Relaxed surfaces of TiWO5 (Cc)

Miller indices refer to the conventional cell with roughly a = 7.8 Å, b = 8.2 Å, c = 7.5 Å, beta = 118.2°. A slab's termination, or an adsorbate's site, needn't be the most stable one. Unless it was free, the lattice is the bulk crystal's, which may come from another functional.

A (110) slab (30 O, 6 Ti and 6 W atoms), relaxed in r2SCAN with the first 24 atoms held:
42
Lattice="5.5962 0 0 -2.5696 7.0512 0 0 0 32.6597" pbc="T T F"
O -0.115 4.451 12.362
O 1.618 0.131 12.475
O 4.065 1.563 12.581
O 2.668 5.047 12.685
W -1.281 5.558 13.11
W 4.273 1.549 14.344
O 0.306 2.081 14.799
O -1.053 5.579 14.869
O 1.41 6.961 14.954
O 3.089 2.621 15.117
O 1.106 4.409 16.102
Ti 0.328 5.895 16.298
Ti 1.52 2.336 16.384
O 1.879 0.697 16.579
O -0.121 2.409 17.573
O -0.958 5.14 17.685
O 1.49 6.572 17.791
O 2.662 3.006 17.896
W 4.309 3.516 18.32
W 1.697 6.558 19.554
O 0.3 0.039 20.01
O -1.059 3.538 20.079
O 1.404 4.919 20.164
O 3.082 0.58 20.327
O 4.018 3.679 7.453
W 4.207 3.58 9.139
O 0.283 4.072 9.585
O 3.839 1.885 9.687
O 3.031 4.686 9.95
O 0.941 6.448 10.821
Ti 2.979 0.972 11.141
Ti 1.485 4.339 11.088
O 1.779 2.648 11.278
O 1.188 2.482 21.401
Ti 0.187 3.85 21.468
Ti 1.565 0.328 21.689
O -0.5 5.742 21.889
O -0.061 0.366 22.764
O -0.875 3.195 22.932
O 2.683 1.022 23.112
W 4.366 1.513 23.528
O 4.554 1.482 25.215

A (010) slab (30 O, 6 Ti and 6 W atoms), relaxed in r2SCAN:
42
Lattice="7.5048 0 0 3.8322 6.9196 0 0 0 26.6741" pbc="T T F"
O 9.541 6.871 6.875
W 9.258 6.919 8.553
O 3.672 0.012 8.794
O 7.75 3.722 9.108
O 6.118 1.56 9.214
O 9.912 5.39 9.297
O 3.989 3.23 9.448
O 5.55 5.352 9.436
O 1.827 1.61 9.489
Ti 5.679 3.397 9.618
Ti 9.38 3.545 9.606
W 5.955 6.908 10.237
O 0.744 0.093 11.413
O 6.133 3.451 11.507
O 9.12 3.53 11.518
O 7.235 6.72 11.474
W 7.625 3.466 12.509
O 5.807 0.009 12.885
O 3.909 4.865 13.105
O 3.893 2.004 13.196
Ti 11.303 6.896 13.203
O 7.646 2.004 13.478
Ti 7.55 6.896 13.471
O 7.661 4.865 13.569
O 2.055 0.009 13.789
W 3.872 3.466 14.165
O 2.381 3.451 15.167
O 5.367 3.53 15.156
O 10.987 6.72 15.2
O 4.496 0.093 15.261
W 9.707 6.908 16.437
Ti 1.926 3.397 17.056
Ti 5.628 3.545 17.069
O 5.579 1.61 17.185
O 7.741 3.23 17.226
O 9.302 5.352 17.239
O 6.159 5.39 17.377
O 2.365 1.56 17.46
O 3.997 3.722 17.566
O 7.424 0.012 17.88
W 5.506 6.919 18.121
O 5.788 6.871 19.799

A (11-1) slab (30 O, 6 Ti and 6 W atoms), relaxed in r2SCAN with the first 18 atoms held:
42
Lattice="5.5962 0 0 -2.5757 7.2281 0 0 0 30.3778" pbc="T T F"
O 4.059 2.592 12.453
O 1.1 7.104 12.842
O 1.612 1.523 13.412
O 3.082 5.154 13.448
O 0.3 4.551 13.617
W -1.33 3.853 13.685
Ti 1.514 5.87 14.532
W 1.282 0.855 15.023
O 5.232 0.195 15.097
O 3.973 3.157 15.29
O -0.127 6.777 15.303
O 1.873 4.874 15.848
O 1.51 2.138 16.226
Ti 2.891 3.388 16.989
O -1.543 4.933 17.536
O 3.67 2.217 17.925
O 0.056 0.267 18.531
O 1.606 3.864 18.495
O 4.188 0.443 7.274
O 2.924 2.794 8.314
O -1.178 6.792 8.416
W 4.227 1.565 8.545
O 0.222 2.401 8.539
Ti 1.544 3.449 9.524
W -1.308 5.855 9.838
O 0.02 4.652 9.901
O 2.699 5.012 9.864
O 3.946 0.729 10.155
O 1.823 2.503 10.891
O -1.096 6.977 11.246
Ti 2.906 0.947 11.745
O 0.371 6.873 18.555
W -1.279 6.228 18.689
Ti 4.056 1.029 19.425
O -0.451 2.572 20.108
W 1.236 3.122 20.061
O 2.322 1.738 20.229
O -1.485 5.572 20.339
O 4.363 0.104 20.919
O 1.558 4.284 21.381
Ti 2.667 5.875 21.68
O 3.213 6.119 23.172

A (22-1) slab (40 O, 8 Ti and 8 W atoms), relaxed in r2SCAN with the first 25 atoms held:
56
Lattice="5.5962 0 0 0.4509 13.1382 0 0 0 29.2298" pbc="T T F"
O 0.306 2.332 11.998
O 3.089 2.954 12.075
O 1.106 4.987 12.271
O 3.979 0.4 13.001
O 1.49 7.642 12.963
Ti 1.52 3.195 13.351
O 4.638 6.286 13.434
O 1.967 12.237 13.47
O 1.879 1.768 14.18
O 5.475 3.734 14.414
O 2.662 4.409 14.473
W 1.697 8.328 14.587
W 4.309 5.046 14.661
Ti 3.348 13.094 14.657
O 3.327 8.998 14.794
O 0.513 9.62 14.871
O 4.127 11.652 15.067
O 4.059 1.169 15.759
O 1.404 7.066 15.797
Ti 4.54 9.86 16.148
O 2.063 12.951 16.23
O 4.537 5.764 16.267
O 4.9 8.433 16.976
O 2.899 10.399 17.21
O 5.683 11.075 17.27
O 1.457 7.705 7.44
W 1.632 8.246 9.038
O 3.259 8.995 9.24
O 0.344 9.45 9.413
O 4.078 1.009 10.169
O 1.392 6.844 10.191
Ti 4.476 9.419 10.717
O 1.654 12.617 10.685
O 4.664 7.836 11.338
O 2.922 10.217 11.591
W 4.269 1.651 11.742
Ti 0.496 6.493 11.826
O 5.617 10.551 11.841
W 1.615 11.434 11.905
W 4.343 1.98 17.309
Ti 5.731 6.625 17.372
W 1.735 11.709 17.443
O 0.362 2.711 17.483
O 3.123 3.234 17.598
O 1.209 5.383 17.872
O 4.141 0.757 18.606
Ti 1.53 3.659 18.887
O 4.761 6.69 19.025
O 1.978 12.364 19.087
O 1.875 2.192 19.806
O 5.533 4.056 19.921
Ti 2.709 0.532 19.953
O 2.683 4.767 19.986
W 4.356 5.385 20.227
O 3.246 0.148 21.42
O 4.532 5.996 21.801
